Relaxed structures from a DFT study of these cases:
- the reaction Li* + F* + CH4(g) → Li(CH3)* + HF(g) at a top Li atom (originally bonded to 5 F) on LiF(100)
- the reaction Li(CH3)* → Li vacancy + Li(CH3)(g) at a top Li atom (originally bonded to 5 F) on LiF(100)
- the reaction Li* + F* → Li vacancy + LiF(g) at a top Li atom (originally bonded to 5 F) on LiF(100)
- the reaction Li* + F* + CH4(g) → Li vacancy + Li(CH3)(g) + HF(g) at a top Li atom (originally bonded to 5 F) on LiF(100)
- the etch reaction LiF(s) + CH4(g) → Li(CH3)(g) + HF(g) of bulk LiF (Fm-3m)
- the reaction Li* + F* + Al(CH3)3(g) → Li(CH3)* + AlF(CH3)2(g) at a top Li atom (originally bonded to 5 F) on LiF(100)
- the reaction Li* + F* + Al(CH3)3(g) → Li vacancy + Li(CH3)(g) + AlF(CH3)2(g) at a top Li atom (originally bonded to 5 F) on LiF(100)
- a top Li atom (originally bonded to 5 F) carrying 1 CH3 (the surface has 1 F fewer) on LiF(100)

They can include metastable forms and reference structures, such as a clean host or a free molecule. Learned potentials proposed many of the starting structures, and made any amorphous part.

A slab (1 C, 74 F, 3 H and 75 Li atoms), relaxed in r2SCAN+rVV10 with the first 60 atoms held:
153
Lattice="11.5842 0 0 -5.4514 10.2214 0 0 0 27.5" pbc="T T F"
F 0 0 6
F 2.726 0.682 6
F 5.452 1.363 6
F 8.177 2.044 6
F -0.681 2.726 6
F 2.045 3.407 6
F 4.77 4.088 6
F 7.496 4.77 6
F -1.363 5.451 6
F 1.363 6.133 6
F 4.089 6.814 6
F 6.814 7.496 6
F -2.044 8.177 6
F 0.682 8.859 6
F 3.407 9.54 6
Li 7.155 0.34 6.057
Li 9.881 1.022 6.057
Li 1.022 1.703 6.057
Li 3.748 2.385 6.057
Li 6.473 3.066 6.057
Li 9.199 3.748 6.058
Li 0.341 4.429 6.057
Li 3.066 5.111 6.057
Li 5.792 5.792 6.057
Li -3.066 6.473 6.057
Li -0.341 7.155 6.058
Li 2.385 7.836 6.057
Li 5.111 8.518 6.057
Li -3.748 9.199 6.057
Li -1.022 9.881 6.058
Li 0 0 7.998
F 7.155 0.341 8.009
Li 2.725 0.681 7.998
F 9.881 1.022 8.008
Li 5.451 1.363 7.999
F 1.023 1.704 8.008
Li 8.177 2.044 7.998
F 3.748 2.385 8.009
Li -0.682 2.725 7.998
F 6.474 3.067 8.008
Li 2.044 3.407 7.998
F 9.2 3.748 8.008
Li 4.77 4.088 7.998
F 0.341 4.429 8.008
Li 7.495 4.77 7.998
F 3.067 5.111 8.009
Li -1.363 5.451 7.998
F 5.793 5.792 8.008
Li 1.363 6.133 7.998
F -3.066 6.474 8.008
Li 4.088 6.814 7.998
F -0.34 7.155 8.008
Li 6.814 7.495 7.998
F 2.385 7.837 8.009
Li -2.045 8.177 7.998
F 5.111 8.518 8.008
Li 0.681 8.858 7.998
F -3.747 9.199 8.008
Li 3.407 9.54 7.998
F -1.022 9.881 8.008
F 0.001 -0.001 9.99
Li 7.154 0.34 9.995
F 2.727 0.68 9.99
Li 9.88 1.022 9.995
F 5.454 1.368 9.997
Li 1.022 1.703 9.993
F 8.175 2.05 9.998
Li 3.747 2.384 9.995
F -0.686 2.729 9.995
Li 6.47 3.061 9.993
F 2.045 3.407 9.99
Li 9.205 3.745 9.992
F 4.777 4.09 9.999
Li 0.341 4.43 9.994
F 7.496 4.77 9.988
Li 3.066 5.11 9.995
F -1.368 5.451 9.997
Li 5.787 5.796 9.993
F 1.362 6.133 9.99
Li -3.063 6.48 9.993
F 4.095 6.811 9.996
Li -0.34 7.156 9.994
F 6.816 7.489 9.998
Li 2.386 7.837 9.994
F -2.047 8.172 9.997
Li 5.112 8.518 9.995
F 0.68 8.86 9.99
Li -3.748 9.2 9.995
F 3.406 9.54 9.99
Li -1.022 9.881 9.996
Li 7.497 4.769 11.914
Li 0 0.001 11.986
F 7.151 0.339 11.972
Li 2.726 0.681 11.988
F 9.882 1.023 11.97
Li 5.45 1.362 11.998
F 1.022 1.704 11.971
Li 8.177 2.041 12.002
F 3.748 2.381 11.971
Li -0.682 2.726 11.993
F 6.488 3.089 12.01
Li 2.042 3.405 11.985
F 9.177 3.762 12.003
Li 4.767 4.088 12.004
F 0.341 4.427 11.969
F 3.066 5.114 11.969
Li -1.358 5.453 12
F 5.817 5.777 12.012
Li 1.364 6.135 11.985
F -3.078 6.452 12.007
Li 4.091 6.812 11.996
F -0.34 7.16 11.971
Li 6.814 7.497 12.006
F 2.386 7.836 11.973
Li -2.044 8.178 11.996
F 5.107 8.517 11.97
Li 0.681 8.859 11.988
F -3.744 9.201 11.972
Li 3.407 9.538 11.985
F -1.022 9.881 11.977
Li 7.161 0.326 13.927
Li 9.877 1.017 13.926
Li 1.018 1.706 13.928
Li 3.734 2.385 13.926
Li 0.347 4.434 13.926
Li 3.057 5.105 13.924
Li -0.326 7.157 13.927
Li 2.389 7.833 13.929
Li 5.111 8.53 13.925
Li -3.756 9.21 13.927
Li -1.024 9.88 13.934
F -0.004 0.01 13.98
F 2.721 0.684 13.983
F 5.446 1.355 13.99
F 8.18 2.007 13.962
F -0.68 2.725 13.984
Li 6.463 3.019 13.978
F 2.032 3.405 13.98
Li 9.236 3.734 13.967
F 4.729 4.08 13.959
F -1.327 5.465 13.962
Li 5.758 5.816 13.989
F 1.373 6.135 13.979
Li -3.028 6.503 13.972
F 4.086 6.815 13.99
F 6.801 7.533 13.96
F -2.039 8.186 13.989
F 0.685 8.856 13.984
F 3.41 9.531 13.98
C 7.526 4.763 15.113
H 6.593 4.385 15.574
H 7.604 5.744 15.617
H 8.278 4.181 15.674

A slab (1 C, 74 F, 3 H and 75 Li atoms), relaxed in r2SCAN+rVV10 with the first 60 atoms held:
153
Lattice="11.5842 0 0 -5.4514 10.2214 0 0 0 27.5" pbc="T T F"
F 0 0 6
F 2.726 0.682 6
F 5.452 1.363 6
F 8.177 2.044 6
F -0.681 2.726 6
F 2.045 3.407 6
F 4.77 4.088 6
F 7.496 4.77 6
F -1.363 5.451 6
F 1.363 6.133 6
F 4.089 6.814 6
F 6.814 7.496 6
F -2.044 8.177 6
F 0.682 8.859 6
F 3.407 9.54 6
Li 7.155 0.34 6.057
Li 9.881 1.022 6.057
Li 1.022 1.703 6.057
Li 3.748 2.385 6.057
Li 6.473 3.066 6.057
Li 9.199 3.748 6.058
Li 0.341 4.429 6.057
Li 3.066 5.111 6.057
Li 5.792 5.792 6.057
Li -3.066 6.473 6.057
Li -0.341 7.155 6.058
Li 2.385 7.836 6.057
Li 5.111 8.518 6.057
Li -3.748 9.199 6.057
Li -1.022 9.881 6.058
Li 0 0 7.998
F 7.155 0.341 8.009
Li 2.725 0.681 7.998
F 9.881 1.022 8.008
Li 5.451 1.363 7.999
F 1.023 1.704 8.008
Li 8.177 2.044 7.998
F 3.748 2.385 8.009
Li -0.682 2.725 7.998
F 6.474 3.067 8.008
Li 2.044 3.407 7.998
F 9.2 3.748 8.008
Li 4.77 4.088 7.998
F 0.341 4.429 8.008
Li 7.495 4.77 7.998
F 3.067 5.111 8.009
Li -1.363 5.451 7.998
F 5.793 5.792 8.008
Li 1.363 6.133 7.998
F -3.066 6.474 8.008
Li 4.088 6.814 7.998
F -0.34 7.155 8.008
Li 6.814 7.495 7.998
F 2.385 7.837 8.009
Li -2.045 8.177 7.998
F 5.111 8.518 8.008
Li 0.681 8.858 7.998
F -3.747 9.199 8.008
Li 3.407 9.54 7.998
F -1.022 9.881 8.008
Li 7.156 0.342 9.995
F 2.724 0.682 9.99
Li 9.881 1.023 9.995
F 5.451 1.363 9.99
Li 1.021 1.703 9.996
F 8.178 2.044 9.99
Li 3.748 2.384 9.995
F -0.68 2.725 9.99
Li 6.472 3.066 9.995
F 2.047 3.412 9.997
Li 9.199 3.748 9.993
F 4.768 4.094 9.998
Li 0.34 4.429 9.995
F 7.491 4.773 9.995
Li 3.063 5.105 9.993
F -1.362 5.451 9.99
Li 5.798 5.789 9.992
F 1.37 6.134 9.998
Li -3.066 6.475 9.994
F 4.089 6.814 9.988
Li -0.34 7.154 9.995
F 6.809 7.495 9.997
Li 2.38 7.84 9.993
F -2.045 8.178 9.99
Li 5.114 8.524 9.992
F 0.687 8.855 9.997
Li -3.747 9.2 9.995
F 3.409 9.533 9.998
Li -1.022 9.881 9.994
F 6.13 10.217 9.997
Li 4.091 6.814 11.914
Li 0 0.001 11.996
F 7.151 0.34 11.97
Li 2.725 0.682 11.988
F 9.884 1.024 11.971
Li 5.45 1.361 11.987
F 1.022 1.704 11.977
Li 8.177 2.046 11.986
F 3.743 2.383 11.972
Li -0.682 2.726 11.988
F 6.475 3.067 11.97
Li 2.043 3.406 11.995
F 9.199 3.748 11.971
Li 4.769 4.085 12.002
F 0.341 4.425 11.971
Li 7.495 4.77 11.993
F 3.081 5.133 12.009
Li -1.364 5.45 11.985
F 5.77 5.806 12.003
Li 1.361 6.133 12.005
F -3.066 6.472 11.969
F -0.341 7.159 11.969
Li 6.818 7.498 12.002
F 2.41 7.821 12.012
Li -2.043 8.179 11.986
F 5.099 8.496 12.007
Li 0.684 8.857 11.995
F -3.748 9.204 11.971
Li 3.407 9.542 12.004
F -1.021 9.88 11.973
Li 7.155 0.351 13.925
Li 9.873 1.034 13.927
Li 1.022 1.703 13.934
Li 3.754 2.372 13.927
Li 6.471 3.06 13.926
Li 9.194 3.751 13.928
Li 0.327 4.429 13.926
Li -3.06 6.479 13.926
Li -0.35 7.15 13.924
Li -3.734 9.2 13.928
Li -1.019 9.878 13.93
F 0.005 0.009 13.989
F 2.729 0.679 13.984
F 5.454 1.354 13.979
F 8.173 2.055 13.979
F -0.686 2.728 13.983
F 2.038 3.399 13.99
F 4.773 4.051 13.962
F 7.498 4.769 13.984
Li 3.055 5.064 13.979
F -1.375 5.45 13.979
Li 5.828 5.776 13.966
F 1.321 6.124 13.959
F 6.85 7.509 13.961
Li 2.351 7.859 13.989
F -2.034 8.179 13.979
Li 5.146 8.549 13.973
F 0.679 8.86 13.99
F 3.395 9.578 13.961
C 4.117 6.806 15.114
H 3.189 6.422 15.578
H 4.187 7.789 15.616
H 4.877 6.234 15.674

A molecule (1 C, 3 H and 1 Li atoms), relaxed in r2SCAN+rVV10:
5
pbc="F F F"
Li -0.599 0.953 1.446
C 0.043 -0.069 -0.105
H 0.347 -1.094 0.146
H -0.71 -0.173 -0.897
H 0.918 0.384 -0.59
